Computed properties of Lu4Te3SeS3 (C2)

This crystal was built from Y4Te3S4 (C2/m; itself a constructed crystal) by replacing 25% of the S by Se in an ordered pattern, then replacing Y by Lu.

Method
The geometry is from r2SCAN (our DFT code, 500 eV cutoff) under symmetry constraints. Single-point runs followed with the hybrid HSE06 (VASP). Values from PBEsol (our DFT code) follow a separate relaxation.

Computing times, on virtual CPUs of a shared AMD EPYC server
Method | k-points | One run
r2SCAN (our DFT code) | 4×4×4 | 2.1 min on 1 CPU
PBEsol (our DFT code) | 4×4×4 | 79 s on 1 CPU
r2SCAN+SOC (our DFT code) | 4×4×4 | 3.7 min on 4 CPUs
DD-r2SCANH (VASP) | 2×2×2 | not given
HSE06 (VASP) | 3×3×3 | not given
One run is the wall time to compute the 11-atom cell from scratch, at fixed geometry with those k-points, plus any analysis of its bands, orbitals and charges, which differs between methods. One run of DD-r2SCANH (VASP) leaves out the run for its permittivity. Semilocal runs correct the energies, forces and stresses of HSE06 (VASP) for a coarse k-mesh, and a single run's time leaves them out.

Spin-orbit coupling is left out of the properties listed below, though the crystal holds Te. The formation energy's elemental references include the S8 molecule. The HSE06 k-mesh is coarse, which can put its gap about 0.05 eV off.

Structure
The crystal is monoclinic (C2). Its primitive cell in extended XYZ format, in Å:
11
Lattice="3.3295 -6.8353 -0.0351 3.3295 6.8353 -0.0351 -1.5831 0 6.4806" pbc="T T T"
Se 3.33 -2.876 -0.035
S 3.33 2.947 -0.035
S 2.538 -3.94 3.205
S 2.538 3.918 3.205
Lu 3.805 -2.211 4.729
Lu 1.342 2.177 1.655
Lu 1.27 -2.211 1.682
Lu 3.734 2.177 4.756
Te 3.33 6.832 -0.035
Te 1.434 0.012 4.059
Te 3.642 0.012 2.351

Properties
Property | r2SCAN | HSE06 | PBEsol
Band gap (eV) | 1.61 | 2.06 | 1.17
Formation energy (eV/atom) | −1.841 | n/a | −1.597
Volume per atom (Å³) | 26.75 | n/a | 25.64
Harmonic-mean electron mass (m_e) | n/a | n/a | 0.295
Harmonic-mean hole mass (m_e) | 0.57 | n/a | n/a

In r2SCAN the gap is indirect; the conduction edge is mainly Te p. AK13 in the program VASP disagrees on the harmonic-mean hole mass, giving 0.75 m_e.

Stability
At 0 K, r2SCAN finds a vibration that is very soft or unstable.